Relaxed crystal structures

AgSbS2 (C2/c), relaxed in r2SCAN+rVV10:
{"group": "C2/c", "cell": {"a": 7.946, "b": 7.972, "c": 6.832, "beta": 126.49}, "sites": [["Ag", "4e", 0, 0.6296, 0.25], ["Sb", "4e", 0, 0.1353, 0.25], ["S", "8f", 0.2287, 0.3437, 0.2478]]}

TlSbS2 (C2/c), relaxed in r2SCAN+rVV10:
{"group": "C2/c", "cell": {"a": 9.508, "b": 7.851, "c": 8.23, "beta": 134.99}, "sites": [["Tl", "4e", 0, 0.6582, 0.25], ["Sb", "4e", 0, 0.1438, 0.25], ["S", "8f", 0.2134, 0.3431, 0.2768]]}

NaSbS2 (Cc), relaxed in r2SCAN+rVV10:
{"group": "Cc", "cell": {"a": 12.91, "b": 5.84, "c": 5.733, "beta": 114.82}, "sites": [["Na", "4a", 0.243, 0.7456, 0.205], ["Sb", "4a", 0.0197, 0.2287, 0.0084], ["S", "4a", 0.9901, 0.8054, 0.9199], ["S", "4a", 0.2214, 0.2443, 0.1843]]}

LiSbS2 (Fdd2), relaxed in r2SCAN+rVV10:
{"group": "Fdd2", "cell": {"a": 7.715, "b": 10.932, "c": 7.79}, "sites": [["Li", "8a", 0, 0, 0.48], ["Sb", "8a", 0, 0, -0.0059], ["S", "16b", 0.2401, -0.0013, 0.2112]]}

LiSbS2 (P41212), relaxed in r2SCAN+rVV10:
{"group": "P4_12_12", "cell": {"a": 5.477, "c": 10.942}, "sites": [["Li", "4a", 0.7444, 0.7444, 0], ["Sb", "4a", 0.2666, 0.2666, 0], ["S", "8b", 0.7248, 0.2392, 0.0007]]}

TlSbS2 (P2/c), relaxed in r2SCAN+rVV10:
{"group": "P2/c", "cell": {"a": 7.497, "b": 4.352, "c": 6.925, "beta": 108.15}, "sites": [["Tl", "2f", 0.5, 0.8066, 0.25], ["Sb", "2e", 0, 0.3042, 0.25], ["S", "4g", 0.2173, 0.6625, 0.4929]]}

LiSbS2 (Fdd2), relaxed in rev-vdW-DF2:
{"group": "Fdd2", "cell": {"a": 7.719, "b": 10.937, "c": 7.789}, "sites": [["Li", "8a", 0, 0, 0.483], ["Sb", "8a", 0, 0, -0.0057], ["S", "16b", 0.2432, -0.0022, 0.2168]]}

AgSbS2 (C2), relaxed in rev-vdW-DF2:
{"group": "C2", "cell": {"a": 12.415, "b": 5.59, "c": 5.605, "beta": 116.61}, "sites": [["Ag", "4c", 0.8777, 0.785, 0.6211], ["Sb", "4c", 0.8759, 0.2594, 0.1177], ["S", "4c", 0.873, 0.2527, 0.6675], ["S", "4c", 0.874, 0.71, 0.1334]]}

LiSbS2 (Pna21), relaxed in r2SCAN+rVV10:
{"group": "Pna2_1", "cell": {"a": 5.486, "b": 10.927, "c": 5.478}, "sites": [["Li", "4a", 0.4949, 0.8745, 0.75], ["Sb", "4a", 0.0173, 0.8751, 0.2646], ["S", "4a", 0.4743, 0.8756, 0.2456], ["S", "4a", 0.988, 0.8736, 0.7227]]}
